Relaxed surfaces of GeMnNiCo (F-43m)

Miller indices refer to the conventional cell with roughly a = 5.8 Å. A slab's termination, or an adsorbate's site, needn't be the most stable one. Unless it was free, the lattice is the bulk crystal's, which may come from another functional.

A (110) slab (4 Co, 4 Ge, 4 Mn and 4 Ni atoms, net moment 20.4 μB), relaxed in RPBE:
16
Lattice="4.1336 0 0 0 5.8458 0 0 0 20.4805" pbc="T T F"
Mn 0 2.936 7.019
Ge 0 5.836 7.031
Ni 2.067 1.375 7.281
Co 2.067 4.495 7.285
Co 0 1.432 9.18
Ge 2.067 2.924 9.17
Ni 0 4.398 9.192
Mn 2.067 5.834 9.289
Mn 0 2.911 11.191
Ge 0 0.001 11.311
Ni 2.067 1.475 11.289
Co 2.067 4.355 11.3
Co 0 1.572 13.196
Ni 0 4.298 13.199
Ge 2.067 2.913 13.45
Mn 2.067 0.013 13.462

A (110) slab with C added as an adsorbate (1 C, 8 Co, 8 Ge, 8 Mn and 8 Ni atoms, net moment 38.9 μB), relaxed in RPBE with the first 16 atoms held:
33
Lattice="4.1336 5.8458 0 -4.1336 5.8458 0 0 0 20.4805" pbc="T T F"
Mn 0 2.936 5.769
Ge 0 5.836 5.781
Mn 0 8.781 5.769
Ge 0 11.682 5.781
Co -2.067 4.495 6.035
Co 2.067 4.495 6.035
Ni -2.067 7.221 6.031
Ni 2.067 7.221 6.031
Co 0 1.432 7.93
Ge -2.067 2.924 7.92
Ge 2.067 2.924 7.92
Ni 0 4.398 7.942
Co 0 7.278 7.93
Ni 0 10.243 7.942
Mn -2.067 5.834 8.039
Mn 2.067 5.834 8.039
Mn -0.005 2.877 9.962
Ge 4.13 5.847 10.021
Ge -0.004 5.855 9.998
Mn -0.004 8.809 9.959
Co -2.031 4.376 10.085
Co 2.022 4.377 10.086
Ni -2.035 7.307 10.062
Ni 2.026 7.307 10.062
Co -0.008 1.434 11.94
Co -0.008 7.564 12.044
Ni -0.008 10.259 11.956
Ni -0.007 4.099 12.101
Ge -2.076 8.728 12.178
Ge 2.06 8.729 12.179
Mn -1.967 5.835 12.279
Mn 1.951 5.837 12.281
C -0.009 5.871 12.672

A (110) slab with O added as an adsorbate (8 Co, 8 Ge, 8 Mn, 8 Ni and 1 O atoms, net moment 40.5 μB), relaxed in RPBE with the first 16 atoms held:
33
Lattice="4.1336 5.8458 0 -4.1336 5.8458 0 0 0 20.4805" pbc="T T F"
Mn 0 2.936 5.769
Ge 0 5.836 5.781
Mn 0 8.781 5.769
Ge 0 11.682 5.781
Co -2.067 4.495 6.035
Co 2.067 4.495 6.035
Ni -2.067 7.221 6.031
Ni 2.067 7.221 6.031
Co 0 1.432 7.93
Ge -2.067 2.924 7.92
Ge 2.067 2.924 7.92
Ni 0 4.398 7.942
Co 0 7.278 7.93
Ni 0 10.243 7.942
Mn -2.067 5.834 8.039
Mn 2.067 5.834 8.039
Mn 0 2.885 9.96
Ge 0 5.844 9.991
Mn 0 8.786 9.965
Ge 0 11.688 10.041
Co -2.042 4.379 10.07
Co 2.042 4.379 10.07
Ni -2.044 7.294 10.063
Ni 2.044 7.294 10.063
Co 0 1.471 11.949
Ni 0 4.144 12.011
Co 0 7.54 12.012
Ni 0 10.232 11.961
Ge -2.064 8.755 12.163
Ge 2.064 8.755 12.163
Mn -1.949 5.854 12.357
Mn 1.949 5.854 12.357
O 0 5.873 13.017

A (110) slab with O added as an adsorbate (8 Co, 8 Ge, 8 Mn, 8 Ni and 1 O atoms, net moment 38.5 μB), relaxed in RPBE with the first 16 atoms held:
33
Lattice="4.1336 5.8458 0 -4.1336 5.8458 0 0 0 20.4805" pbc="T T F"
Mn 0 2.936 5.769
Ge 0 5.836 5.781
Mn 0 8.781 5.769
Ge 0 11.682 5.781
Co -2.067 4.495 6.035
Co 2.067 4.495 6.035
Ni -2.067 7.221 6.031
Ni 2.067 7.221 6.031
Co 0 1.432 7.93
Ge -2.067 2.924 7.92
Ge 2.067 2.924 7.92
Ni 0 4.398 7.942
Co 0 7.278 7.93
Ni 0 10.243 7.942
Mn -2.067 5.834 8.039
Mn 2.067 5.834 8.039
Ge -0.002 0.012 10.031
Mn -0.003 2.878 9.955
Ge -0.003 5.84 9.978
Mn -0.003 8.791 9.994
Co -2.047 4.386 10.067
Co 2.04 4.386 10.068
Ni -2.039 7.291 10.066
Ni 2.032 7.291 10.066
Co -0.006 1.487 11.966
Ni -0.005 4.186 11.988
Ni -0.006 10.282 11.969
Ge -2.064 2.939 12.141
Ge 2.053 2.938 12.14
Co -0.006 7.599 12.159
Mn -1.972 5.846 12.354
Mn 1.961 5.846 12.353
O -0.006 5.918 13.016

A (110) slab (8 Co, 8 Ge, 8 Mn and 8 Ni atoms, net moment 40.6 μB), relaxed in RPBE with the first 16 atoms held:
32
Lattice="4.1336 5.8458 0 -4.1336 5.8458 0 0 0 20.4805" pbc="T T F"
Mn 0 2.936 5.769
Ge 0 5.836 5.781
Mn 0 8.781 5.769
Ge 0 11.682 5.781
Co -2.067 4.495 6.035
Co 2.067 4.495 6.035
Ni -2.067 7.221 6.031
Ni 2.067 7.221 6.031
Co 0 1.432 7.93
Ge -2.067 2.924 7.92
Ge 2.067 2.924 7.92
Ni 0 4.398 7.942
Co 0 7.278 7.93
Ni 0 10.243 7.942
Mn -2.067 5.834 8.039
Mn 2.067 5.834 8.039
Mn 0 2.91 9.941
Mn 0 8.757 9.941
Co -2.067 4.354 10.049
Co 2.067 4.354 10.049
Ni -2.067 7.322 10.038
Ni 2.067 7.322 10.038
Ge 0 0 10.057
Ge 0 5.846 10.059
Co 0 1.572 11.945
Ni 0 4.296 11.949
Co 0 7.42 11.945
Ni 0 10.145 11.949
Mn -2.067 5.858 12.21
Mn 2.067 5.858 12.21
Ge -2.067 8.76 12.2
Ge 2.067 8.76 12.2
